Relaxed structures from a DFT study of Cu on Si's site in SiC (P63mc); 4H polytype, on the hexagonal site of Si

They can include metastable forms, forms that only their symmetry keeps from distorting, and reference structures, such as a clean host or a free molecule. Many lattices were held, and may come from another functional. Learned potentials proposed many of the starting structures, and made any amorphous part.

A supercell with the defect (80 C, 1 Cu and 79 Si atoms, charge +1, net moment 2 μB), relaxed in HSE06:
160
Lattice="-6.1558 10.6622 0 7.6948 -2.6655 -10.0772 -12.3116 -5.3311 0" pbc="T T T"
C -6.159 -5.33 -8.188
C -3.09 -5.333 -8.19
C -7.699 -2.664 -8.189
C -4.634 -2.663 -8.19
C 4.634 -2.664 -8.19
C -1.65 -2.636 -8.245
C 1.655 -2.617 -8.239
C -9.232 0.002 -8.189
C -6.158 0.004 -8.188
C -3.086 -0.003 -8.194
C 0.004 -0.001 -8.187
C 3.084 0.002 -8.189
C -10.77 2.666 -8.189
C -7.695 2.666 -8.191
C -4.624 2.665 -8.193
C -1.535 2.665 -8.188
C 1.54 2.666 -8.188
C -6.169 5.231 -8.238
C -3.066 5.331 -8.188
C 0.005 5.33 -8.188
Si -4.629 -6.224 -7.557
Si -6.169 -3.557 -7.557
Cu 0.003 -3.528 -7.556
Si -7.698 -0.887 -7.558
Si -4.626 -0.891 -7.554
Si 4.618 -0.89 -7.556
Si -9.24 1.776 -7.555
Si -6.162 1.779 -7.552
Si 0.003 1.78 -7.556
Si 3.075 1.78 -7.556
Si -1.527 4.44 -7.555
Si 1.541 4.443 -7.558
Si 0.009 7.104 -7.556
Si -3.111 -3.569 -7.547
Si -1.52 -0.876 -7.538
Si 1.54 -0.875 -7.546
Si -3.063 1.785 -7.546
Si -7.728 4.445 -7.54
Si -4.586 4.461 -7.532
Si -3.05 7.1 -7.547
C -7.696 -6.221 -5.661
C -9.237 -3.554 -5.663
C -6.162 -3.555 -5.663
C -3.089 -3.557 -5.661
C -10.775 -0.89 -5.664
C -7.697 -0.888 -5.664
C -4.62 -0.889 -5.662
C -1.541 -0.888 -5.658
C 1.54 -0.887 -5.659
C -12.31 1.775 -5.662
C -9.237 1.776 -5.663
C -6.158 1.779 -5.661
C -3.078 1.777 -5.66
C -0.003 1.774 -5.662
C -10.777 4.442 -5.662
C -7.702 4.441 -5.657
C -4.614 4.442 -5.655
C -1.539 4.441 -5.662
C -3.069 7.106 -5.659
C -6.154 7.105 -5.54
Si -9.23 -5.328 -5.039
Si -6.158 -5.33 -5.04
Si -7.698 -2.664 -5.043
Si -4.626 -2.665 -5.038
Si -1.561 -2.661 -5.033
Si -9.236 -0.001 -5.043
Si -6.159 0 -5.041
Si -3.083 0 -5.037
Si 0.002 0.001 -5.032
Si -13.843 2.667 -5.036
Si -10.773 2.666 -5.039
Si -7.698 2.661 -5.036
Si -4.618 2.662 -5.035
Si -1.537 2.666 -5.035
Si 1.537 2.665 -5.041
Si -9.242 5.33 -5.032
Si -6.159 5.31 -5.025
Si -3.071 5.332 -5.03
Si 0.001 5.33 -5.04
Si -4.593 8.005 -5.035
C -10.776 -2.667 -3.152
C -7.696 -2.664 -3.153
C -4.617 -2.666 -3.151
C -12.314 -0.001 -3.151
C -9.236 0.001 -3.153
C -6.155 0.001 -3.152
C -3.076 -0.001 -3.151
C -9.234 -5.331 -3.149
C 0 -0.001 -3.147
C -13.848 2.666 -3.147
C -10.773 2.667 -3.15
C -7.695 2.664 -3.149
C -4.616 2.666 -3.15
C -1.54 2.664 -3.148
C -12.311 5.332 -3.149
C -9.235 5.33 -3.146
C -6.156 5.324 -3.137
C -3.077 5.33 -3.146
C -7.698 7.996 -3.142
C -4.613 7.997 -3.141
Si -10.773 -4.442 -2.521
Si -7.695 -4.442 -2.53
Si -12.313 -1.777 -2.522
Si -9.239 -1.778 -2.534
Si -6.154 -1.777 -2.531
Si -3.082 -1.775 -2.518
Si -13.849 0.889 -2.519
Si -10.777 0.89 -2.531
Si -7.695 0.888 -2.527
Si -4.613 0.889 -2.527
Si -1.538 0.889 -2.519
Si -6.155 3.546 -2.514
Si -15.383 3.557 -2.517
Si -12.311 3.555 -2.521
Si -9.234 3.553 -2.519
Si -3.076 3.553 -2.518
Si -10.773 6.22 -2.52
Si -7.696 6.217 -2.516
Si -4.614 6.218 -2.516
Si -6.155 8.885 -2.519
C -10.772 -4.441 -0.625
C -12.312 -1.776 -0.624
C -9.24 -1.778 -0.637
C -6.15 -1.777 -0.634
C -13.852 0.891 -0.623
C -10.782 0.894 -0.635
C -7.694 0.888 -0.629
C -4.606 0.892 -0.636
C -1.536 0.889 -0.624
C -15.388 3.557 -0.621
C -12.311 3.557 -0.623
C -9.231 3.553 -0.622
C -6.155 3.551 -0.619
C -3.077 3.555 -0.623
C -13.85 6.216 -0.63
C -10.77 6.221 -0.623
C -7.694 6.219 -0.622
C -4.616 6.221 -0.622
C -9.232 8.885 -0.622
C -6.155 8.885 -0.624
Si -10.779 -2.667 -0.006
Si -7.696 -2.652 -0.042
Si -12.317 -0.001 -0.004
Si -9.235 -0.003 -0.038
Si -6.151 0 -0.03
Si -3.074 0 -0.003
Si -0.001 -0.001 -0.003
Si -13.851 2.667 -0.001
Si -10.771 2.666 -0.01
Si -7.694 2.663 -0.004
Si -4.616 2.664 -0.003
Si -1.541 2.665 -0.002
Si -15.393 5.335 -0.004
Si -12.309 5.335 -0.01
Si -9.232 5.33 -0.003
Si -6.155 5.33 -0.002
Si -3.08 5.331 -0.002
Si -10.769 7.995 -0.005
Si -7.693 7.995 -0.002
Si -4.618 7.997 -0.002

A supercell with the defect (80 C, 1 Cu and 79 Si atoms, charge +1), relaxed in HSE06:
160
Lattice="-6.1558 10.6622 0 7.6948 -2.6655 -10.0772 -12.3116 -5.3311 0" pbc="T T T"
C -6.164 5.233 -8.261
C -6.159 -5.331 -8.188
C -3.091 -5.333 -8.191
C -7.7 -2.665 -8.19
C -4.636 -2.663 -8.189
C 4.637 -2.665 -8.188
C -1.656 -2.637 -8.225
C 1.662 -2.624 -8.223
C -9.232 0.001 -8.189
C -6.157 0.003 -8.188
C -3.085 -0.004 -8.191
C 0.003 -0.004 -8.184
C 3.082 0 -8.189
C -10.769 2.665 -8.189
C -7.693 2.666 -8.192
C -4.622 2.663 -8.195
C -1.535 2.663 -8.188
C 1.539 2.665 -8.189
C -3.063 5.329 -8.189
C 0.005 5.329 -8.188
Si -4.628 -6.226 -7.557
Si -6.17 -3.558 -7.556
Cu 0.003 -3.547 -7.562
Si -7.698 -0.887 -7.558
Si -4.625 -0.891 -7.553
Si 4.618 -0.89 -7.555
Si -9.237 1.776 -7.557
Si -6.161 1.779 -7.555
Si 0.003 1.779 -7.555
Si 3.074 1.781 -7.556
Si -7.723 4.446 -7.553
Si -1.527 4.438 -7.556
Si 1.541 4.442 -7.558
Si 0.011 7.103 -7.555
Si -3.117 -3.572 -7.543
Si -1.525 -0.876 -7.533
Si 1.538 -0.876 -7.54
Si -3.066 1.784 -7.548
Si -4.589 4.457 -7.546
Si -3.042 7.093 -7.542
C -7.695 -6.22 -5.661
C -9.236 -3.551 -5.663
C -6.161 -3.554 -5.663
C -3.089 -3.553 -5.658
C -10.774 -0.889 -5.663
C -7.696 -0.887 -5.664
C -4.62 -0.887 -5.661
C -1.545 -0.878 -5.653
C 1.542 -0.879 -5.655
C -12.308 1.776 -5.661
C -9.234 1.778 -5.664
C -6.157 1.781 -5.663
C -3.08 1.782 -5.662
C -0.003 1.777 -5.662
C -10.774 4.442 -5.663
C -7.699 4.446 -5.665
C -4.615 4.448 -5.664
C -1.539 4.443 -5.662
C -3.068 7.109 -5.656
C -6.155 7.139 -5.538
Si -9.228 -5.323 -5.038
Si -6.155 -5.33 -5.04
Si -7.697 -2.662 -5.043
Si -4.626 -2.663 -5.037
Si -1.567 -2.648 -5.029
Si -12.309 0 -5.039
Si -9.234 0.001 -5.043
Si -6.159 0.003 -5.041
Si -3.086 0.008 -5.035
Si 0.001 0.007 -5.029
Si -13.84 2.669 -5.034
Si -10.771 2.666 -5.039
Si -7.697 2.665 -5.04
Si -4.619 2.667 -5.039
Si -1.538 2.668 -5.036
Si 1.538 2.667 -5.041
Si -9.239 5.332 -5.034
Si -6.158 5.318 -5.042
Si -3.072 5.333 -5.032
Si -4.588 8.017 -5.03
C -9.233 -5.33 -3.151
C -10.776 -2.667 -3.152
C -7.696 -2.665 -3.154
C -9.235 0 -3.152
C -6.156 0.002 -3.152
C -7.695 2.666 -3.15
C -4.617 2.669 -3.151
C -12.309 5.33 -3.152
C -4.618 -2.666 -3.15
C -12.313 -0.001 -3.149
C -3.079 0.002 -3.148
C -0.001 0.001 -3.145
C -13.847 2.666 -3.146
C -10.771 2.666 -3.149
C -1.54 2.665 -3.148
C -9.233 5.33 -3.147
C -6.156 5.334 -3.148
C -3.077 5.331 -3.147
C -7.7 8.001 -3.139
C -4.611 8.001 -3.138
Si -10.771 -4.442 -2.521
Si -7.693 -4.445 -2.533
Si -12.313 -1.777 -2.521
Si -9.238 -1.779 -2.533
Si -6.154 -1.777 -2.531
Si -3.084 -1.773 -2.516
Si -13.849 0.889 -2.519
Si -10.774 0.888 -2.527
Si -7.695 0.888 -2.525
Si -4.616 0.891 -2.525
Si -1.539 0.891 -2.517
Si -15.38 3.559 -2.515
Si -12.308 3.554 -2.52
Si -9.233 3.553 -2.519
Si -6.156 3.551 -2.52
Si -3.077 3.554 -2.518
Si -10.772 6.22 -2.521
Si -7.697 6.22 -2.519
Si -4.613 6.221 -2.518
Si -6.155 8.888 -2.517
C -10.771 -4.443 -0.625
C -12.313 -1.777 -0.624
C -9.239 -1.783 -0.637
C -6.15 -1.782 -0.635
C -13.851 0.889 -0.623
C -10.779 0.889 -0.627
C -7.694 0.883 -0.623
C -4.61 0.89 -0.629
C -1.537 0.889 -0.623
C -15.387 3.555 -0.621
C -12.308 3.553 -0.623
C -9.23 3.551 -0.621
C -6.156 3.552 -0.622
C -3.078 3.554 -0.623
C -13.848 6.208 -0.639
C -10.769 6.218 -0.624
C -7.693 6.218 -0.623
C -4.617 6.22 -0.623
C -9.232 8.885 -0.62
C -6.154 8.885 -0.623
Si -7.695 -2.667 -0.051
Si -10.779 -2.669 -0.007
Si -12.317 -0.003 -0.002
Si -9.233 -0.013 -0.029
Si -6.154 -0.011 -0.024
Si -3.074 -0.001 -0.001
Si 0 -0.002 -0.003
Si -13.85 2.665 -0.001
Si -10.77 2.663 -0.007
Si -7.694 2.661 -0.002
Si -4.618 2.664 -0.002
Si -1.542 2.664 -0.001
Si -15.39 5.331 -0.006
Si -12.309 5.33 -0.011
Si -9.231 5.328 -0.003
Si -6.156 5.33 -0.002
Si -3.08 5.33 -0.002
Si -10.768 7.993 -0.006
Si -7.693 7.995 -0.002
Si -4.617 7.996 -0.002
